Relaxed structures: amorphous Ta38Nb30Zr22Y10 oxide

A learned potential made each cell by melting and quenching, and DFT then relaxed it at 0 K.

A cell of the glass, with its volume free (Nb9O71Ta12Y3Zr7), relaxed in r2SCAN+rVV10:
102
Lattice="11.397 0 0 0 11.397 0 0 0 11.397" pbc="T T T"
O 8.93 10.44 0.09
Zr 10.238 0.527 0.188
O 9.393 7.797 0.329
O 3.279 10.749 0.319
O 8.869 2.059 0.43
Ta 2.016 0.956 0.554
O 4.41 7.801 0.61
O 1.044 6.248 0.668
O 3.283 2.484 0.798
Nb 4.817 9.832 0.779
O 0.418 1.972 0.891
O 9.645 5.286 0.942
O 6.786 8.821 1.165
O 4.624 5.577 1.433
Nb 8.454 9.235 1.454
O 6.595 3.057 1.576
O 11.391 8.993 1.894
O 5.561 11.151 1.901
Y 10.863 6.808 2.019
O 10.302 0.049 2.259
O 1.747 0.068 2.292
Y 4.646 3.521 2.321
Ta 4.261 7.082 2.615
O 2.408 7.315 2.787
O 4.682 9.025 2.767
O 8.805 7.806 2.93
O 7.961 10.493 2.906
Nb 0.411 10.35 2.982
O 11.16 4.678 3.153
O 3.929 1.782 3.414
O 6.054 6.602 3.528
O 3.809 5.166 3.625
Ta 5.916 10.386 3.688
Zr 9.119 0.437 4.041
O 6.717 0.774 4.283
O 10.986 1.567 4.33
O 11.3 7.09 4.263
O 8.63 2.456 4.379
O 5.973 3.979 4.42
Nb 7.789 7.234 4.428
O 1.464 9.469 4.424
O 6.694 8.936 4.546
O 10.642 10.456 4.606
O 8.942 5.617 4.683
Zr 1.928 7.502 4.742
Nb 10.819 5.272 4.765
O 3.982 7.289 4.888
O 4.513 10.916 4.885
Ta 3.625 1.239 5.091
Nb 6.945 2.473 5.078
Ta 4.94 5.576 5.099
O 2.307 2.847 5.334
O 1.898 0.409 5.632
O 1.417 5.65 5.55
Ta 0.562 2.003 5.787
O 8.726 7.992 5.836
O 8.465 10.948 5.791
O 6.528 6.331 6.031
O 4.951 2.136 6.08
O 11.291 3.83 6.076
Zr 0.526 10.215 6.229
O 3.879 4.925 6.513
O 1.728 8.413 6.729
O 7.347 2.411 6.889
Nb 2.046 4.375 6.864
O 11.195 0.717 7.022
Ta 8.61 9.582 7.024
O 10.452 9.427 7.359
O 6.893 8.539 7.583
O 1.417 2.674 7.735
O 5.41 0.486 8.007
Ta 6.756 6.346 8.002
Nb 5.787 2.317 8.092
O 6.45 4.537 8.104
O 1.522 10.591 8.247
O 1.679 5.441 8.254
Nb 2.355 8.932 8.424
O 4.124 9.191 8.363
O 4.127 3.079 8.52
O 7.994 10.595 8.51
Zr 6.047 10.09 8.662
Zr 0.77 1.087 8.932
O 8.373 6.585 8.912
O 5.389 6.863 9.197
O 10.573 1.773 9.846
O 1.704 7.833 9.758
O 6.513 1.977 9.858
O 10.739 5.736 10.005
O 2.425 1.551 10.054
Zr 3.337 3.452 10.344
Ta 1.256 5.972 10.285
O 8.385 4.251 10.438
O 3.284 5.579 10.395
O 1.333 3.993 10.481
O 5.748 10.041 10.588
Ta 8.884 6.209 10.813
O 5.367 4.17 10.861
O 0.675 11.283 10.858
Ta 5.123 6.126 11.003
Y 10.648 3.621 11.229
Ta 7.283 2.981 11.27
O 6.998 6.348 11.315

A cell of the glass, with its volume free (Nb9O71Ta12Y3Zr7), relaxed in r2SCAN+rVV10:
102
Lattice="11.0576 0 0 0 11.0576 0 0 0 11.0576" pbc="T T T"
O 2.274 2.144 0.001
O 7.683 2.921 0.232
O 7.199 8.709 0.164
Y 7.575 6.422 0.384
Ta 8.314 10.134 0.567
O 1.589 7.419 0.843
O 10.234 2.447 0.916
O 4.076 0.258 0.96
O 5.176 2.535 1.017
O 6.64 0.127 1.217
O 9.059 4.92 1.189
O 1.192 10.729 1.198
O 4.847 8.945 1.316
O 3.321 4.972 1.404
Ta 2.372 1.017 1.48
O 9.308 7.481 1.597
Nb 5.139 4.259 1.749
O 5.851 6.422 1.867
Y 0.06 9.019 1.955
O 0.367 4.763 2.115
Ta 2.008 5.942 2.315
O 9.057 10.176 2.329
Nb 9.813 5.986 2.549
Ta 5.065 10.721 2.492
O 1.598 2.385 2.574
Ta 10.831 2.846 2.576
O 6.59 4.295 2.936
O 3.309 7.234 2.941
Nb 5.1 7.737 2.928
O 6.649 9.218 3.101
O 0.36 7.036 3.182
O 3.286 0.5 3.342
O 4.238 3.36 3.28
O 10.437 1.24 3.534
O 5.75 0.963 3.735
O 9.226 3.535 3.691
O 2.195 5.013 3.929
O 4.381 9.444 3.876
O 1.22 9.482 3.853
O 8.675 6.141 3.991
Nb 8.108 9.855 4.235
Nb 4.656 2.305 4.715
Zr 7.542 4.61 4.705
O 5.386 6.891 4.681
O 9.487 8.827 4.703
O 8.393 0.542 4.803
Zr 2.722 10.129 4.843
O 0.259 3.145 4.949
Ta 9.617 2.037 5.104
Y 0.445 7.895 5.338
O 2.95 2.434 5.503
O 5.785 3.585 5.538
Ta 1.768 4.081 5.596
O 2.768 7.999 5.667
O 6.839 9.608 5.837
O 8.198 3.091 5.984
O 0.79 5.771 5.986
Ta 4.1 6.739 6.086
O 3.482 5.037 6.174
O 7.244 5.871 6.321
O 5.373 1.316 6.514
O 1.416 10.142 6.525
O 10.23 1.46 6.794
O 4.007 10.224 6.881
Nb 6.037 10.628 7.151
O 10.848 7.75 7.378
O 7.562 0.715 7.544
Zr 6.642 2.713 7.461
O 1.317 3.825 7.477
O 9.452 5.4 7.587
O 4.745 6.876 7.804
Zr 0.35 5.701 8.038
Nb 7.792 6.059 8.097
Nb 2.438 10.353 8.07
O 6.178 4.585 8.301
O 9.798 10.303 8.269
O 2.291 1.039 8.487
Ta 9.388 1.082 8.466
O 2.17 6.615 8.523
O 8.455 7.82 8.565
O 8.431 2.8 8.712
O 5.943 9.83 8.829
Ta 10.157 8.579 8.945
O 5.815 1.878 9.239
O 1.081 9.301 9.171
Zr 1.677 2.9 9.332
O 3.405 4.152 9.294
Ta 4.741 5.43 9.372
O 10.744 1.885 9.484
O 3.392 9.209 9.529
O 6.316 6.904 9.652
O 0.275 4.39 9.776
O 8.38 5.258 9.817
O 0.054 7.092 9.832
Ta 2.027 7.726 10.006
O 8.221 0.475 10.289
Zr 5.253 8.55 10.286
Zr 9.491 3.634 10.406
O 3.868 6.931 10.431
Nb 6.479 1.681 10.947
O 9.894 9.384 10.864
O 5.63 4.833 10.967

A cell of the glass, with its volume free (Nb10O69Ta11Y3Zr6), relaxed in r2SCAN+rVV10:
99
Lattice="11.0933 0 0 0 11.0933 0 0 0 11.0933" pbc="T T T"
O 1.11 0.006 0.061
Ta 6.545 0.281 0.261
O 9.322 9.574 0.301
O 2.222 2.854 0.46
O 2.613 9.067 0.521
O 4.349 4.366 0.608
Zr 10.19 0.169 0.748
O 8.222 1.083 0.811
O 8.59 6.601 0.811
O 10.434 2.573 1.082
O 0.337 5.215 1.289
Ta 3.864 2.689 1.482
Nb 8.653 2.938 1.545
O 3.468 0.787 1.705
Ta 2.277 10.485 1.694
O 6.413 7.951 1.871
O 6.296 10.698 1.967
O 0.01 8.348 2.106
O 0.492 11.083 2.318
O 8.299 4.393 2.587
Zr 7.811 6.447 2.632
O 4.017 9.407 2.595
O 5.442 2.792 2.67
Ta 0.355 6.502 2.673
O 2.375 7.032 2.673
O 9.359 10.506 2.782
O 2.769 3.2 2.908
Nb 5.819 9.102 3.123
O 6.004 5.613 3.229
O 8.371 1.872 3.349
O 9.715 6.439 3.39
O 1.882 9.708 3.467
Ta 10.952 9.602 3.652
O 1.094 5.205 3.977
Nb 2.883 8.121 4.032
Nb 5.685 4.051 4.09
O 7.348 7.868 4.177
Ta 8.381 0.219 4.258
O 0.096 2.767 4.46
O 0.555 7.869 4.544
O 6.794 10.368 4.52
Ta 1.808 3.364 4.566
O 4.748 8.202 4.601
O 3.994 4.307 4.93
O 9.393 9.529 4.974
O 0.332 10.944 4.991
O 2.444 1.623 5.177
O 7.092 3.734 5.175
Y 9.253 3.238 5.483
O 2.715 6.91 5.524
Nb 7.993 8.51 5.849
O 8.832 0.978 5.913
Zr 0.621 6.119 5.854
O 10.197 5.028 5.989
O 2.788 9.716 5.96
Nb 1.768 0.151 6.181
O 1.947 4.298 6.35
O 8.556 7.048 6.684
O 5.295 5.816 6.812
O 4.772 2.873 6.908
Y 4.041 7.969 6.879
O 6.326 8.338 6.877
Ta 3.864 4.493 6.962
O 8.165 9.938 7.385
O 0.296 0.02 7.633
O 9.715 2.61 7.731
O 0.58 6.828 7.727
O 2.543 1.053 7.767
O 5.457 10.841 7.883
Zr 6.834 6.479 8.019
Zr 9.049 0.63 8.088
O 7.932 4.819 8.093
O 3.193 6.07 8.164
Y 4.547 1.626 8.645
Nb 6.557 9.602 8.615
O 2.45 8.66 8.672
O 7.563 1.947 8.804
O 3.858 3.816 8.946
O 5.07 8.237 8.866
Ta 8.668 3.492 9.099
Ta 1.603 6.959 9.239
O 7.763 7.886 9.247
Nb 1.224 0.673 9.269
O 1.046 2.429 9.487
O 5.847 5.72 9.661
O 7.626 10.764 9.738
O 10.226 0.62 9.768
O 3.187 10.963 9.774
O 10.29 4.21 9.909
O 1.8 5.176 10.134
Nb 4.127 5.337 10.108
Ta 3.728 9.145 10.088
O 0.152 7.495 10.293
O 3.398 7.097 10.494
Zr 9.279 7.826 10.619
O 5.51 9.872 10.578
O 5.306 1.644 11.031
O 8.002 3.559 11.001
Nb 0.716 3.883 10.999

A cell of the glass, with its volume free (Nb9O71Ta12Y3Zr7), relaxed in r2SCAN+rVV10:
102
Lattice="10.9977 0 0 0 10.9977 0 0 0 10.9977" pbc="T T T"
Nb 1.761 2.51 0.08
O 6.173 3.971 0.056
O 1.175 0.853 0.403
O 0.508 6.316 0.802
O 2.701 9.345 0.761
O 6.085 7.032 1.026
O 0.167 9.166 0.971
O 3.136 6.812 1.104
Zr 4.505 8.575 1.221
O 0.608 3.624 1.402
Ta 7.088 0.321 1.742
O 5.353 1.715 1.748
O 7.788 2.202 1.738
Nb 2.918 5.081 1.683
Ta 6.407 3.498 1.786
O 8.646 10.194 1.869
O 2.735 2.733 1.95
Y 9.815 5.402 1.952
O 5.698 10.018 2.035
Zr 1.343 10.392 2.059
O 4.619 4.632 2.176
O 3.247 0.213 2.407
O 7.474 4.972 2.39
O 8.603 7.255 2.495
O 0.496 1.171 2.787
Ta 6.684 6.839 2.924
O 4.851 7.619 3.085
Ta 4.017 1.622 3.17
Ta 0.924 2.87 3.213
O 1.978 4.796 3.439
O 10.157 3.819 3.471
Zr 8.971 9.006 3.538
O 10.947 9.748 3.517
O 2.431 9.248 3.599
O 7.357 0.426 3.809
O 5.702 2.842 3.936
O 7.039 8.388 4.056
O 2.495 2.115 4.417
O 6.303 5.746 4.479
O 4.833 0.472 4.573
O 10.467 7.559 4.574
Y 4.656 9.187 4.628
Ta 1.023 8.81 4.798
O 2.28 7.184 4.893
O 0.164 2.443 5.18
O 7.782 2.931 5.245
Ta 6.574 1.291 5.268
Ta 9.534 3.711 5.342
O 3.965 4.571 5.264
Nb 5.763 4.258 5.442
Ta 2.258 5.458 5.45
O 8.963 5.473 5.489
O 8.954 9.754 5.473
O 0.428 5.086 5.68
O 1.272 10.49 5.78
Nb 1.582 1.516 6.212
O 6.011 9.548 6.313
O 5.269 2.297 6.49
Ta 10.189 6.686 6.453
O 0.611 8.141 6.745
O 3.585 8.944 6.683
O 7.457 0.647 6.808
Nb 7.806 9.322 6.859
O 8.68 7.613 6.998
O 2.535 2.826 7.05
O 6.413 4.746 7.072
O 9.803 3.355 7.158
O 2.733 5.749 7.266
O 2.846 0.447 7.461
O 0.255 1.271 7.631
Zr 1.699 9.65 7.773
O 10.469 5.729 8.043
Nb 4.114 1.85 8.172
O 6.363 8.089 8.227
Ta 4.754 9.13 8.242
O 5.16 10.948 8.433
O 4.327 3.865 8.54
O 8.293 9.977 8.527
Nb 10.161 2.381 8.734
O 8.118 2.81 8.877
Zr 7.347 0.855 8.983
Zr 6.496 4.091 9.018
Ta 3.267 5.371 9.078
O 2.974 8.738 9.069
O 5.75 2.088 9.224
O 0.607 9.654 9.383
O 7.45 5.814 9.467
O 4.722 6.337 9.457
O 1.655 6.348 9.574
O 9.482 0.923 9.663
O 0.473 3.307 9.748
O 3.03 1.919 9.751
Nb 10.667 5.876 9.988
O 10.281 7.636 9.955
Nb 6.654 7.358 10.112
O 5.16 8.808 10.294
Y 9.569 9.788 10.55
Zr 1.444 8.161 10.705
O 7.981 8.349 10.698
O 2.867 4.376 10.846
O 7.212 0.154 10.864
O 9.43 4.889 10.918

A cell of the glass, with its volume free (Nb9O71Ta12Y3Zr7), relaxed in r2SCAN+rVV10:
102
Lattice="11.2407 0 0 0 11.2407 0 0 0 11.2407" pbc="T T T"
O 0.843 7.597 0.055
O 8.056 10.096 0.477
O 0.801 2.804 0.638
O 4.712 4.105 0.61
Nb 8.789 5.703 0.629
O 5.473 8.925 0.687
O 6.506 1.714 0.824
O 9.14 1.781 0.846
Nb 2.985 3.405 0.852
Zr 6.259 10.767 1.048
O 7.491 4.015 1.105
O 11.204 9.605 1.256
O 10.054 4.515 1.355
Ta 9.503 10.925 1.425
O 3.261 1.655 1.693
Ta 5.919 5.14 1.737
O 9.846 7.143 1.727
Nb 10.638 2.724 1.898
O 4.737 6.609 2.02
Ta 0.456 7.823 2.01
O 2.326 8.471 2.081
O 7.539 6.317 2.18
O 2.645 4.142 2.449
O 7.731 0.319 2.508
O 10.671 0.825 2.569
Zr 7.273 2.407 2.743
O 1.343 6.252 2.701
O 5.024 10.971 2.78
O 9.453 9.746 2.945
Nb 3.271 7.212 3.09
Zr 8.394 7.989 3.094
Nb 3.335 0.565 3.216
O 5.927 4.017 3.168
O 6.837 9.178 3.217
O 0.482 3.201 3.333
O 1.85 10.824 3.28
O 9.028 2.859 3.484
O 0.084 8.355 3.859
Ta 1.462 4.65 4.075
O 6.365 1.508 4.288
Y 11.121 10.692 4.35
Ta 6.655 10.861 4.253
O 3.086 5.721 4.435
O 3.808 8.174 4.457
O 3.174 1.494 4.803
O 0.002 5.515 4.889
O 8.755 7.287 4.886
O 8.304 10.857 5.218
O 11.167 1.699 5.411
O 1.948 3.648 5.598
O 7.911 4.812 5.608
Zr 10.844 7.338 5.642
O 5.495 10.233 5.555
Y 9.104 2.876 5.803
Nb 1.624 1.773 6.096
O 1.54 11.008 6.07
O 10.421 9.403 6.248
O 1.427 7.716 6.342
Y 3.511 6.651 6.363
O 5.788 6.951 6.398
Ta 7.66 6.395 6.461
O 7.22 2.289 6.84
O 7.692 8.494 6.89
Ta 8.77 10.058 7.005
O 9.729 6.633 7.244
O 3.705 8.628 7.181
Zr 5.663 9.037 7.204
O 9.523 0.739 7.266
Zr 1.823 9.473 7.378
O 9.817 3.863 7.64
O 6.859 10.786 7.747
O 1.607 2.236 7.903
O 4.682 1.425 8.226
Nb 6.585 1.417 8.23
O 7.645 5.69 8.227
O 2.675 5.947 8.267
O 3.141 10.619 8.476
Ta 9.492 5.325 8.717
O 9.226 9.946 8.815
O 0.514 10.676 8.802
Ta 10.115 0.475 9.063
O 1.349 8.316 9.108
O 5.781 8.321 9.144
O 0.249 5.252 9.306
O 6.391 2.913 9.546
O 8.182 1.167 9.592
O 10.695 2.179 9.643
Zr 1.041 3.277 9.613
Nb 3.673 0.625 9.657
Ta 1.864 6.467 9.821
O 2.773 2.22 10.306
O 8.793 4.202 10.284
O 9.358 6.611 10.378
O 5.132 0.039 10.585
O 3.54 7.044 10.621
Nb 0.76 9.638 10.61
Ta 5.346 7.55 10.738
Ta 7.701 2.639 10.823
O 2.168 4.733 10.827
O 2.246 10.528 10.938
O 10.472 11.024 10.9
O 6.574 6.16 11.148

A cell of the glass, with its volume free (Nb9O71Ta12Y3Zr7), relaxed in r2SCAN+rVV10:
102
Lattice="11.362 0 0 0 11.362 0 0 0 11.362" pbc="T T T"
O 1.193 6.225 0.241
Ta 10.723 6.313 0.375
O 3.722 1.726 0.516
O 10.144 10.215 0.523
O 10.246 1.522 0.583
Zr 4.004 9.623 0.725
O 6.886 0.525 0.806
Nb 5.546 4.832 0.825
O 1.373 2.519 0.887
O 9.162 7.465 0.947
O 10.361 4.409 1.041
O 6.158 2.885 1.104
O 3.253 4.681 1.081
O 7.31 5.212 1.094
O 2.728 8.187 1.087
O 5.691 8.748 1.41
Nb 10.423 0.128 1.791
Nb 2.503 1.124 1.945
Nb 7.263 1.707 2.227
O 11.196 7.082 2.187
O 3.783 10.998 2.292
Y 2.038 6.506 2.424
O 0.942 11.302 2.413
O 8.783 0.477 2.736
O 5.357 5.151 2.69
O 8.171 9.169 2.684
O 8.353 3.248 2.812
Ta 9.483 7.686 2.934
O 0.837 4.679 2.972
Ta 10.545 4.03 3.12
Nb 6.307 8.597 3.105
O 10.535 9.543 3.07
O 10.865 2.096 3.229
Zr 7.327 5.03 3.252
O 9.394 5.692 3.267
O 3.082 1.902 3.383
O 6.097 1.361 3.531
O 7.452 7.078 3.515
O 1.665 8.446 3.693
O 4.763 7.84 3.999
O 6.254 10.199 4.08
Ta 0.818 9.957 4.185
Zr 4.503 0.164 4.344
Y 8.679 10.403 4.448
O 2.662 5.94 4.528
O 2.445 10.966 4.727
O 10.621 0.014 4.759
O 9.623 8.131 4.891
O 10.358 3.801 5.013
O 7.116 4.57 5.229
Ta 10.627 1.905 5.257
Nb 3.847 6.93 5.382
O 4.602 1.702 5.613
O 0.826 9.65 6.085
O 4.455 10.423 6.058
O 5.022 5.793 6.225
O 0.774 1.791 6.281
O 9.224 1.727 6.49
O 3.079 8.205 6.543
O 8.284 9.693 6.469
Ta 2.675 10.097 6.631
O 7.91 6.686 6.709
Ta 9.222 7.905 6.773
Nb 6.705 5.051 6.971
Ta 4.417 2.214 7.355
O 10.711 6.912 7.367
O 2.801 0.645 7.546
O 5.83 3.415 7.525
O 0.423 4.25 7.503
O 3.006 3.374 7.626
O 7.348 0.707 7.802
O 8.284 4.07 7.823
Zr 1.292 2.49 8.076
Nb 7.542 10.252 8.241
Ta 8.551 2.308 8.317
O 6.059 9.183 8.443
O 6.1 6.206 8.51
Nb 0.214 5.712 8.554
O 9.048 8.743 8.552
O 2.428 9.818 8.592
O 1.776 6.54 8.855
O 4.713 1.266 8.998
O 10.347 2.325 9.112
Ta 3.124 11.356 9.571
Ta 5.731 7.569 9.729
O 1.963 1.493 9.803
O 7.476 2.275 9.862
O 8.197 10.621 9.938
O 1.384 3.878 9.969
O 10.459 5.123 10.063
O 4.104 8.456 10.201
O 10.858 7.758 10.365
Y 1.871 8.146 10.38
O 4.678 3.592 10.536
O 7.281 8.04 10.597
Zr 9.093 8.904 10.666
O 4.742 11.013 10.681
Zr 5.792 1.583 10.838
Zr 11.031 3.11 10.981
O 5.19 6.295 11.095
O 2.276 10.477 11.077
Ta 2.875 3.414 11.185
